Relaxed surfaces of HfNa8Si6O18 (R-3m)

Miller indices refer to the conventional cell with roughly a = 10.3 Å, c = 13.1 Å. A slab's termination, or an adsorbate's site, needn't be the most stable one. Unless it was free, the lattice is the bulk crystal's, which may come from another functional.

A (01-12) slab (2 Hf, 16 Na, 36 O and 12 Si atoms), relaxed in r2SCAN with the first 24 atoms held:
66
Lattice="7.3838 0 0 0 10.2743 0 0 0 26.8897" pbc="T T F"
O 1.8 3.733 11.35
O 1.8 6.542 11.35
O 4.73 1.725 12.068
O 4.73 8.55 12.068
O 1.363 1.318 12.155
O 1.363 8.956 12.155
O 3.754 5.137 12.799
O 6.459 5.137 13.043
Si 1.151 0 13.128
Na 3.103 2.569 13.445
Na 6.795 2.569 13.445
Na 1.298 5.137 13.389
Na 3.103 7.706 13.445
Na 6.795 7.706 13.445
Na 4.907 0 13.501
O 7.13 0 13.847
Si 5.054 5.137 13.761
O 2.451 0 14.091
O 4.842 3.819 14.734
O 4.842 6.455 14.734
O 1.475 3.412 14.822
O 1.475 6.862 14.822
O 4.405 1.404 15.54
O 4.405 8.87 15.54
O 6.545 10.236 7.553
O 3.737 0.099 7.671
Na 1.465 9.619 7.72
Na 7.173 1.889 8.285
Na 3.404 2.203 8.302
Si 5.169 10.169 8.337
O 5.213 1.297 9.407
O 5.088 8.943 9.442
O 1.622 1.777 9.505
O 1.686 8.542 9.551
O 4.485 3.667 10.183
O 4.633 6.486 10.325
Na 3.095 10.125 10.346
Si 5.259 2.299 10.694
Si 5.282 7.954 10.701
O 6.876 2.74 10.816
Na 6.734 5.202 10.837
Si 1.11 2.349 10.889
Hf 3.277 5.171 10.939
O 6.887 7.568 10.892
Si 1.105 7.942 10.858
Hf 2.929 0.034 15.951
O 6.702 2.431 15.998
Si 5.101 2.805 16.032
Si 5.095 7.487 16.001
Na 6.855 0.065 16.053
O 6.713 7.877 16.074
Si 0.924 2.817 16.189
Si 0.947 7.436 16.196
Na 3.111 4.988 16.544
O 1.572 1.349 16.564
O 1.721 8.804 16.707
O 4.519 3.405 17.339
O 1.117 3.806 17.448
O 4.584 6.914 17.385
O 0.992 6.434 17.483
Si 1.036 5.031 18.553
Na 6.417 7.026 18.605
Na 2.801 7.34 18.588
Na 4.741 4.482 19.17
O 2.468 5.236 19.219
O 7.045 5.099 19.336

A (11-20) slab (2 Hf, 16 Na, 36 O and 12 Si atoms), relaxed in r2SCAN with the first 27 atoms held:
66
Lattice="7.3838 0 0 0.4714 10.5972 0 0 0 25.1882" pbc="T T F"
Na 3.692 0 11.233
Si 5.762 2.333 11.233
Na 2.005 2.705 11.233
O 7.166 3.051 11.233
O 4.461 3.296 11.233
Na 0.236 5.299 11.233
Hf 3.928 5.299 11.233
O 3.394 7.302 11.233
O 0.689 7.546 11.233
Na 5.85 7.892 11.233
Si 2.094 8.265 11.233
O 5.55 1.36 12.551
O 2.507 4.744 12.637
O 5.348 5.853 12.637
O 2.306 9.238 12.551
O 2.182 1.272 12.958
O 5.673 9.325 12.958
Si 5.762 0.072 13.564
Si 2.093 10.525 13.564
O 0.236 5.299 13.733
Na 0.118 2.649 13.801
Na 3.81 2.649 13.801
Na 0.354 7.948 13.801
Na 4.045 7.948 13.801
O 0 0 13.869
Si 1.858 5.226 14.038
Si 5.997 5.371 14.038
Na 7.329 1.637 7.32
Na 0.526 8.961 7.32
O 5.673 0.193 7.561
O 2.182 10.404 7.561
O 5.762 3.47 7.765
O 2.093 7.127 7.765
Na 3.983 1.843 8.139
Na 3.872 8.754 8.139
O 0.236 5.299 8.385
Si 6.177 4.634 8.675
Si 1.679 5.963 8.675
Si 1.572 0.02 9.15
Si 6.283 10.578 9.15
O 0 0 9.559
O 2.394 1.273 9.655
O 2.445 5.07 9.706
O 5.411 5.528 9.706
O 5.461 9.324 9.655
O 5.359 1.363 9.964
O 2.496 9.234 9.964
O 5.458 4.081 14.761
O 2.397 6.517 14.761
O 2.106 3.79 14.883
O 5.75 6.807 14.883
O 5.112 0.573 14.975
O 2.743 10.024 14.975
Hf 3.692 0 16.139
O 0.425 2.252 16.246
O 7.43 8.345 16.246
Na 0 0 16.251
Na 3.928 5.299 16.35
Si 1.819 3.031 16.396
Si 6.037 7.566 16.396
O 3.006 1.821 16.597
O 4.849 8.777 16.597
Na 6.642 4.092 17.026
Na 1.213 6.505 17.026
O 1.895 4.286 17.38
O 5.96 6.311 17.38

A (10-11) slab (2 Hf, 16 Na, 36 O and 12 Si atoms), relaxed in r2SCAN with the first 28 atoms held:
66
Lattice="7.3838 0 0 -0.2357 7.3801 0 0 0 29.4003" pbc="T T F"
O 4.877 2.428 11.811
O 2.036 3.225 12.583
O 3.99 5.242 12.583
O 1.947 0.516 12.753
O 6.695 5.418 12.753
O 5.314 0.17 12.984
O 7.148 2.064 12.984
Na 1.534 5.666 12.994
Si 5.526 1.799 13.152
Si 1.386 1.903 13.253
Si 5.29 5.934 13.253
O 4.966 2.342 14.524
Na 3.456 0.228 14.877
O 1.599 2.122 14.877
Na 3.338 3.918 14.877
Na 7.03 3.918 14.877
O 5.078 5.715 14.877
O 1.711 5.494 15.229
Si 1.387 1.903 16.5
Si 5.29 5.933 16.5
Si 1.151 6.037 16.601
O 1.599 0.287 16.769
Na 5.143 2.17 16.76
O 6.912 5.773 16.769
O -0.018 2.419 17
O 4.73 7.321 17
O 2.687 2.594 17.171
O 4.641 4.612 17.171
O 2.219 1.852 7.403
Na 3.435 3.825 7.403
Na 0.095 3.892 7.394
O 5.368 5.103 7.403
Na 3.261 7.161 7.394
O 1.868 5.343 7.808
Si 1.701 1.71 8.907
Si 5.494 5.625 8.907
Si 1.331 5.862 9.202
Na 5.351 1.969 9.332
O 0.236 2.264 9.303
O 4.893 7.072 9.303
O 1.773 0.099 9.412
O 7.105 5.604 9.412
O 2.885 2.352 9.873
O 4.89 4.421 9.873
O 2.019 5.196 10.529
Na 7.211 0.168 10.879
Na 3.529 0.14 11.027
Na 7.12 3.849 11.027
Hf 3.439 3.821 11.114
O 1.797 5.411 17.962
Na 7.007 0.365 18.285
Na 3.273 0.445 18.475
Hf 3.226 4.027 18.503
Na 6.808 4.095 18.475
O 4.627 2.67 19.184
O 1.507 0.74 19.924
O 1.727 3.498 19.938
O 3.707 5.543 19.938
O 6.457 5.85 19.924
Si 0.969 2.158 20.218
Si 5.022 6.343 20.218
Na 1.318 5.875 20.439
O 4.997 0.49 20.504
O 6.818 2.37 20.504
Si 5.132 2.181 20.67
O 4.506 2.788 21.923

A (11-23) slab (4 Hf, 32 Na, 72 O and 24 Si atoms), relaxed in r2SCAN with the first 61 atoms held:
132
Lattice="7.3838 0 0 -0.2357 16.2969 0 0 0 29.6464" pbc="T T F"
O 6.695 2.453 11.938
O 4.73 15.206 12.125
O 4.641 9.451 12.172
Si 5.29 10.933 12.172
Na 1.534 2.566 12.265
O 6.912 10.668 12.34
Si 1.151 10.98 12.309
O 1.363 14.85 12.34
Si 5.29 2.687 12.617
O 5.078 4.25 13.109
O 1.711 4.663 13.059
O 4.641 6.795 13.085
Na 3.338 0.155 13.153
Na 7.03 0.155 13.153
Hf 3.221 8.304 13.153
Na 6.912 8.304 13.153
O 1.8 9.812 13.221
O 4.73 11.944 13.247
O 1.363 12.357 13.197
Si 1.151 13.92 13.689
O 5.078 1.757 13.966
Si 5.29 5.627 13.997
O 6.912 5.939 13.966
Na 4.907 14.041 14.041
Si 1.151 5.674 14.133
O 1.8 7.156 14.134
O 1.711 1.401 14.181
O 7.13 14.154 14.368
O 2.451 14.233 14.599
Na 3.221 3.445 14.823
Na 3.103 11.594 14.823
Na 6.795 11.594 14.823
O 3.754 8.955 15.047
O 6.459 9.034 15.278
Si 5.29 1.217 15.513
O 4.73 5.49 15.465
O 4.405 16.032 15.512
Si 1.151 1.264 15.65
Na 1.298 9.147 15.606
O 6.912 0.952 15.68
O 1.363 5.134 15.68
Si 5.054 9.268 15.958
O 4.842 10.831 16.449
O 1.475 11.244 16.4
O 4.405 13.376 16.426
O 1.363 2.641 16.538
Na 3.103 6.736 16.493
Na 6.795 6.736 16.493
Hf 2.985 14.884 16.493
Na 6.677 14.884 16.493
O 1.8 0.096 16.561
O 4.73 2.228 16.587
Si 1.151 4.204 17.029
O 4.842 8.338 17.306
Si 5.055 12.208 17.337
O 6.677 12.52 17.306
Na 4.907 4.325 17.381
O 1.475 7.982 17.521
Si 0.915 12.255 17.474
O 1.565 13.737 17.474
O 7.13 4.437 17.709
Na 1.955 7.097 7.172
O 1.99 4.968 7.441
O 6.617 11.923 8.547
O 3.796 11.989 8.516
Na 1.451 12.657 8.495
O 7.234 4.019 8.809
Si 1.502 4.484 8.833
O 4.93 2.812 8.91
O 1.633 8.266 8.999
Si 5.716 4.122 9.231
Si 5.212 12.301 9.179
O 2.147 3.144 9.526
Na 0.033 10.115 9.614
Na 3.189 10.097 9.612
Na 7.083 1.502 9.749
O 1.751 14.407 9.741
O 4.846 0.212 9.805
O 5.16 13.872 9.801
Hf 3.507 1.655 9.957
O 1.529 5.672 9.992
O 5.212 5.295 10.105
Si 1.418 7.358 10.3
O 5.081 11.4 10.632
Si 5.287 15.237 10.632
O 1.983 0.606 10.748
O 6.89 15.71 10.69
Na 5.171 7.51 10.779
O 1.697 11.127 10.845
Si 1.112 15.358 10.779
Na 3.127 13.021 10.941
O 0.012 7.534 11.058
O 2.703 7.547 11.325
Na 3.317 5.207 11.489
Na 7.202 5.221 11.551
O 3.951 2.394 11.739
O 2.475 4.561 17.911
Na 2.96 10.191 18.043
Na 3.154 1.618 18.114
Na 6.577 1.651 18.077
O 3.484 15.614 18.38
O 6.195 15.664 18.615
O 4.48 12.015 18.793
Na 1.024 15.8 18.824
Si 5.1 7.829 18.852
O 4.407 6.361 18.993
O 6.708 7.423 19.04
Si 0.936 7.87 18.999
O 1.2 11.774 19.031
Si 4.789 15.793 19.41
O 1.237 1.653 19.526
Hf 2.934 5.118 19.697
Na 2.998 13.449 19.674
O 4.898 1.17 19.776
Na 6.476 5.139 19.782
O 4.413 3.767 19.858
O 0.96 9.258 19.871
Na 6.254 13.321 19.949
O 1.735 6.802 19.964
O 4.638 8.835 19.992
Si 1.003 10.888 20.408
Si 0.708 2.757 20.461
O 4.624 14.737 20.58
O 1.476 4.11 20.727
Si 4.883 2.448 20.816
Na 4.59 11.127 20.779
O 6.577 2.87 20.891
O 6.95 11.17 21.038
Na 2.773 8.697 21.189
Na 6.483 9.004 21.236
O 2.365 10.936 21.226
O 4.158 2.425 22.166

A (31-42) slab (5 Hf, 40 Na, 90 O and 30 Si atoms), relaxed in r2SCAN with the first 62 atoms held:
165
Lattice="7.3838 0 0 0.9427 23.5534 0 0 0 26.45" pbc="T T F"
Na 4.163 9.536 11.142
Na 0.943 21.313 11.142
Hf 4.635 21.313 11.142
O 0.707 15.395 11.203
O 5.437 2.135 11.347
Si 1.858 3.479 11.324
Si 5.997 3.609 11.387
O 2.07 1.879 11.674
O 2.306 7.737 11.735
O 2.979 14.417 11.948
O 4.101 23.115 12.016
O 5.673 7.639 12.139
O 1.396 23.335 12.123
Si 6.233 11.635 12.16
O 3.214 20.201 12.164
Na 5.614 0.093 12.274
Na 0.354 6.031 12.298
Na 4.045 6.031 12.298
Na 2.477 11.97 12.322
Na 0.825 17.808 12.298
Na 4.517 17.808 12.298
Si 1.858 0.428 12.436
O 5.819 15.415 12.432
O 2.418 4.424 12.456
O 7.638 12.281 12.473
O 4.933 12.501 12.58
O 6.055 21.199 12.648
O 5.785 4.326 12.86
O 6.021 10.184 12.922
Si 2.093 8.454 13.209
O 2.654 9.928 13.249
Si 6.233 8.584 13.272
O 0.943 20.222 13.392
Na 3.928 2.527 13.454
O 0.471 8.386 13.515
Na 0.707 14.304 13.454
Hf 4.399 14.304 13.454
Si 2.565 20.024 13.635
O 6.144 18.679 13.658
Si 6.704 20.154 13.698
O 2.07 0.728 14.047
O 2.777 18.423 13.986
O 2.743 7.409 14.259
O 3.865 16.106 14.327
O 1.16 16.326 14.434
O 5.437 0.63 14.451
Si 5.997 4.626 14.471
O 2.979 13.192 14.475
Na 2.241 4.961 14.634
Na 0.589 10.799 14.609
Na 4.281 10.799 14.609
Na 6.321 16.637 14.585
Na 1.061 22.576 14.609
Na 4.753 22.576 14.609
O 5.584 8.407 14.743
Si 2.565 16.973 14.747
O 7.402 5.273 14.784
O 3.125 20.969 14.768
O 4.697 5.492 14.891
O 5.819 14.19 14.959
O 5.785 3.175 15.233
O 6.492 20.87 15.172
Na 4.417 10.211 7.096
O 2.531 21.322 7.325
O 2.314 10.234 7.443
O 0.812 15.266 7.391
Na 7.9 20.121 7.415
Na 0.509 8.671 7.535
O 6.271 21.655 7.464
Na 4.618 20.261 7.618
Na 7.001 13.42 7.727
Na 2.021 2.297 7.847
O 4.335 3.087 7.868
O 5.416 5.812 7.918
Si 2.253 15.557 7.936
Si 5.651 2.229 7.984
O 7.108 2.75 8.053
O 5.474 11.929 8.076
Na 6.221 16.293 8.06
O 5.4 0.691 8.22
O 6.327 18.495 8.16
O 2.101 0.278 8.595
O 6.028 9.385 8.608
Si 2.467 22.337 8.565
Si 6.664 22.618 8.618
Na 7.343 4.873 8.884
Hf 4.085 5.006 8.919
O 0.502 11.351 8.923
Si 1.97 10.537 8.97
Si 6.284 10.914 9.003
O 8.244 22.565 9.036
O 2.519 14.868 9.417
O 3.212 6.742 9.532
O 1.683 8.994 9.568
Na 5.891 7.439 9.714
O 2.469 3.701 9.822
Na 4.356 13.048 9.828
O 6.079 14.596 9.761
Si 6.456 18.67 9.754
O 3.101 21.464 9.807
O 0.581 6.639 10.006
O 2.855 11.334 10.03
Na 3.702 1 10.067
Na 0.236 1.1 10.065
Si 1.898 7.493 10.149
Na 2.702 19.035 10.115
O 5.92 22.509 10.061
O 7.854 19.267 10.258
O 5.162 19.535 10.287
O 5.315 4.698 10.417
Na 0.829 13.096 10.364
O 6.251 17.167 10.51
O 5.94 11.214 10.597
Si 6.466 15.595 10.941
Si 2.333 15.532 10.967
O 0.221 3.658 11.104
O 2.792 17.026 11.079
Si 1.877 1.468 15.485
O 2.602 2.859 15.499
Si 6.034 1.598 15.571
O 0.669 13.094 15.622
Hf 4.153 7.374 15.705
Na 0.507 7.526 15.697
Na 4.531 18.948 15.692
O 0.273 1.466 15.862
Si 2.277 12.932 15.908
O 2.498 11.305 16.082
O 5.842 11.706 16.076
Si 6.462 13.199 16.104
O 2.794 17.369 16.316
O 2.492 0.33 16.499
O 3.53 8.999 16.585
O 5.864 17.381 16.724
Si 6.825 21.154 16.762
O 2.861 6.031 16.862
O 0.913 9.389 16.874
Na 4.084 3.646 16.97
Na 2.724 20.907 16.986
O 8.092 22.078 16.977
O 5.414 1.479 17.112
Na 6.091 9.74 17.138
O 2.821 13.771 17.13
Na 4.524 15.39 17.143
Si 2.356 10.037 17.152
O 5.595 7.186 17.286
O 5.427 21.757 17.333
Si 7.032 18.097 17.413
O 7.081 19.679 17.454
O 6.325 13.88 17.557
Hf 4.022 0.104 17.719
Si 1.823 5.347 17.788
Si 6.326 5.93 17.824
Si 2.594 17.624 17.937
Na 7.271 2.851 17.955
O 0.513 6.266 18.013
Na 4.29 12.399 18.147
O 0.87 17.385 18.088
O 5.811 4.53 18.176
Na 1.145 14.855 18.18
O 3.003 19.131 18.164
O 1.869 3.922 18.349
Na 1.926 23.273 18.486
O 2.857 10.572 18.571
O 3.169 16.389 18.732
O 3.066 0.234 19.262

A (21-31) slab (4 Hf, 32 Na, 72 O and 24 Si atoms), relaxed in r2SCAN with the first 51 atoms held:
132
Lattice="7.3838 0 0 0.7071 16.7053 0 0 0 27.6942" pbc="T T F"
O 5.673 9.404 11.522
O 5.908 14.964 11.545
Na 0.236 5.042 11.925
Hf 3.928 5.042 11.925
O 2.306 9.195 11.882
Na 0.589 13.394 11.925
Na 4.281 13.394 11.925
O 5.55 0.888 11.968
O 2.182 0.68 12.328
O 2.654 11.825 12.304
O 3.394 6.948 12.541
Si 2.329 15.919 12.492
Si 6.469 16.057 12.536
O 0.689 7.18 12.616
Na 5.85 7.51 12.722
O 6.021 11.783 12.718
Si 2.094 7.864 12.837
O 0.707 15.895 12.804
O 2.507 4.082 13.09
O 5.348 5.138 13.431
Na 0.118 1.731 13.554
Na 3.81 1.731 13.554
Na 4.163 10.084 13.554
O 2.979 15.03 13.677
O 5.819 16.085 14.018
O 0.236 4.273 14.304
Si 6.233 12.303 14.271
O 2.306 8.385 14.39
Na 2.477 12.658 14.386
O 7.638 12.987 14.492
Si 1.858 4.11 14.572
Si 5.997 4.248 14.616
O 4.933 13.22 14.567
O 5.437 2.782 14.78
O 5.673 8.343 14.804
O 2.07 2.574 15.14
Na 0.354 6.773 15.183
Na 4.045 6.773 15.183
O 6.021 10.972 15.227
Na 0.707 15.126 15.183
Hf 4.399 15.126 15.183
O 2.418 5.203 15.563
O 2.654 10.764 15.586
O 3.158 0.326 15.799
Si 2.093 9.298 15.75
Si 6.233 9.435 15.795
O 0.453 0.559 15.875
Na 5.614 0.888 15.981
O 5.785 5.161 15.977
Si 1.858 1.242 16.096
O 0.471 9.273 16.063
Na 7.513 4.08 7.303
O 5.666 12.412 7.586
O 0.185 1.237 7.821
O 6.036 16.252 7.781
O 1.98 4.949 7.877
O 4.587 9.715 8.023
Na 2.259 9.063 8.056
Si 5.914 8.886 8.194
O 7.354 9.45 8.212
Si 6.092 0.736 8.338
O 5.655 4.671 8.279
Si 1.549 0.642 8.478
O 5.671 7.357 8.505
O 2.166 15.798 8.61
Na 3.695 3.706 8.662
Na 7.629 11.713 8.701
Hf 4.384 11.761 8.745
Na 6.126 14.26 8.947
O 2.666 1.553 8.985
O 3.542 13.6 9.144
Si 1.839 5.812 9.21
Si 6.017 5.864 9.241
O 2.333 7.325 9.274
O 5.617 1.64 9.514
O 7.59 5.928 9.649
O 0.845 13.705 9.584
Si 2.241 14.404 9.613
O 2.685 10.747 9.749
O 5.608 11.773 10.255
O 2.497 4.927 10.452
Na 3.979 8.138 10.489
Na 0.494 8.205 10.461
Na 4.443 16.687 10.592
O 5.253 5.996 10.663
Si 5.806 2.256 11.095
O 0.479 10.873 11.062
O 2.601 15.075 11.075
Na 2.039 2.679 11.161
O 4.485 3.134 11.27
Si 2.113 10.737 11.275
O 7.228 2.843 11.353
Si 6.275 10.852 11.417
O 3.005 14.155 16.346
O 5.876 15.132 16.587
Na 4.411 11.85 16.743
Na 7.712 11.91 16.776
Na 3.664 3.581 16.868
O 2.761 8.435 16.924
O 5.54 9.503 17.248
Si 6.025 5.78 17.483
Na 2.258 6.195 17.547
O 0.729 14.177 17.521
O 2.077 1.913 17.58
O 7.417 6.493 17.581
O 4.614 6.444 17.785
Si 2.327 14.197 17.812
O 5.15 2.046 17.921
Si 6.503 14.433 17.944
O 5.872 12.96 18.179
Na 7.667 8.558 18.47
O 2.711 12.674 18.459
Si 6.259 2.895 18.553
O 6.083 4.477 18.6
Hf 4.144 8.326 18.694
Na 3.817 0.229 18.777
O 0.862 10.753 18.81
Si 2.342 11.173 18.852
O 2.861 15.243 18.862
O 2.23 4.11 19.05
Si 1.89 2.543 19.113
Na 5.996 10.765 19.224
O 6.378 15.425 19.197
O 0.149 2.343 19.279
O 3.611 10.372 19.261
O 2.7 7.337 19.583
Na 1.154 16.564 19.589
Na 0.85 6.022 19.813
O 5.714 8.276 19.774
Na 4.573 14.07 19.824
Na 3.881 5.459 19.903
O 2.48 1.533 20.149

A (31-42) slab (5 Hf, 40 Na, 90 O and 30 Si atoms), relaxed in r2SCAN with the first 63 atoms held:
165
Lattice="7.3838 0 0 0.9427 23.5534 0 0 0 26.4886" pbc="T T F"
O 0.236 3.677 11.188
Na 4.163 9.536 11.249
Na 0.943 21.313 11.249
Hf 4.635 21.313 11.249
O 0.707 15.395 11.31
Si 1.858 3.479 11.431
O 5.437 2.135 11.453
Si 5.997 3.609 11.494
O 2.07 1.879 11.781
O 2.306 7.737 11.842
O 2.979 14.417 12.055
O 4.101 23.115 12.123
O 5.673 7.639 12.246
O 1.396 23.335 12.229
Si 6.233 11.635 12.266
O 3.214 20.201 12.271
Na 5.614 0.093 12.38
Na 0.354 6.031 12.405
Na 4.045 6.031 12.405
Na 2.477 11.97 12.429
Na 0.825 17.808 12.405
Na 4.517 17.808 12.405
Si 1.858 0.428 12.543
O 5.819 15.415 12.538
O 2.418 4.424 12.563
O 7.638 12.281 12.58
O 4.933 12.501 12.686
O 6.055 21.199 12.754
O 5.785 4.326 12.967
O 6.021 10.184 13.028
Si 2.093 8.454 13.316
Si 6.233 8.584 13.379
O 2.654 9.928 13.356
O 0.943 20.222 13.499
Na 3.928 2.527 13.56
O 0.471 8.386 13.621
Na 0.707 14.304 13.56
Hf 4.399 14.304 13.56
Si 2.565 20.024 13.742
O 6.144 18.679 13.765
Si 6.704 20.154 13.805
O 2.777 18.423 14.092
O 2.07 0.728 14.153
O 2.743 7.409 14.366
O 3.865 16.106 14.434
O 1.16 16.326 14.541
O 5.437 0.63 14.557
Si 5.997 4.626 14.578
O 2.979 13.192 14.582
Na 2.241 4.961 14.74
Na 0.589 10.799 14.716
Na 4.281 10.799 14.716
Na 6.321 16.637 14.692
Na 1.061 22.576 14.716
Na 4.753 22.576 14.716
O 5.584 8.407 14.85
O 7.402 5.273 14.891
Si 2.565 16.973 14.854
O 3.125 20.969 14.874
O 4.697 5.492 14.998
O 5.819 14.19 15.066
O 5.785 3.175 15.34
O 6.492 20.87 15.278
Na 4.465 10.571 7.207
O 3.72 15.165 7.272
O 0.94 14.443 7.426
Na 0.529 8.89 7.455
O 2.37 10.282 7.526
Na 6 14.197 7.484
O 2.52 21.269 7.463
Na 4.6 20.231 7.554
O 6.27 21.598 7.619
Na 7.888 20.037 7.654
Na 2.034 2.265 7.896
Si 2.367 14.764 7.918
O 4.343 3.059 7.958
O 5.436 5.792 8.03
Si 5.656 2.198 8.07
O 7.113 2.721 8.164
O 5.398 0.661 8.304
O 5.704 12.143 8.28
O 6.059 18.376 8.32
O 6.044 9.499 8.591
O 2.102 0.26 8.677
Si 2.47 22.314 8.672
Si 6.668 22.594 8.742
Na 4.739 16.542 8.828
Na 7.351 4.873 8.971
Hf 4.101 4.979 9.017
Si 2.063 10.462 9.086
Si 6.382 10.97 9.129
O 0.621 11.248 9.197
O 8.248 22.568 9.153
O 2.495 14.632 9.54
O 1.723 8.888 9.564
O 3.21 6.66 9.674
Na 5.939 7.515 9.693
Na 7.752 13.428 9.66
Si 6.434 18.678 9.848
O 2.491 3.662 9.939
O 5.909 14.814 9.868
O 3.095 21.49 9.953
Na 3.696 0.996 10.13
Na 0.279 1.103 10.098
O 3.075 11.146 10.099
Na 4.386 13.013 10.1
O 7.864 19.339 10.145
O 0.573 6.59 10.173
Na 2.698 19.071 10.178
O 5.93 22.526 10.194
Si 1.898 7.44 10.254
O 5.31 4.688 10.536
O 5.18 19.551 10.469
O 5.945 11.185 10.713
O 6.321 17.285 10.8
O 2.888 16.923 10.919
Si 2.327 15.442 10.997
Si 6.471 15.673 11.078
Si 1.868 1.467 15.573
Si 6.025 1.599 15.642
O 2.516 2.889 15.681
O 0.675 13.129 15.74
Hf 4.157 7.443 15.814
Na 0.511 7.662 15.817
O 0.261 1.46 15.939
Na 4.481 18.911 15.869
Si 2.28 12.941 16.016
O 2.464 11.309 16.198
O 5.865 11.707 16.177
Si 6.467 13.208 16.214
O 2.777 17.369 16.421
O 3.531 9.034 16.668
O 2.416 0.424 16.756
O 5.924 17.432 16.842
Si 6.828 21.158 16.846
Na 0.371 3.606 16.856
Na 4.1 3.901 17.041
O 8.046 22.152 17.016
O 2.901 6.175 17.076
O 0.942 9.391 17.116
Na 2.591 20.888 17.118
O 5.439 1.393 17.192
O 2.838 13.778 17.233
Si 2.383 10.081 17.317
Na 4.527 15.38 17.261
O 5.652 7.253 17.419
Na 6.133 9.854 17.371
O 5.434 21.833 17.446
Si 7.078 18.141 17.555
O 7.089 19.744 17.605
Hf 4.066 0.125 17.721
O 6.325 13.888 17.669
Si 6.426 6.044 17.988
Na 0.329 0.371 18.092
O 6.029 4.56 18.076
Si 1.933 5.579 18.129
Si 2.673 17.656 18.054
O 3.135 19.16 18.21
Na 4.315 12.448 18.268
Na 1.179 14.885 18.251
O 0.925 17.495 18.262
O 0.577 6.424 18.369
O 2.005 4.1 18.54
O 2.979 10.591 18.698
O 3.213 16.418 18.85
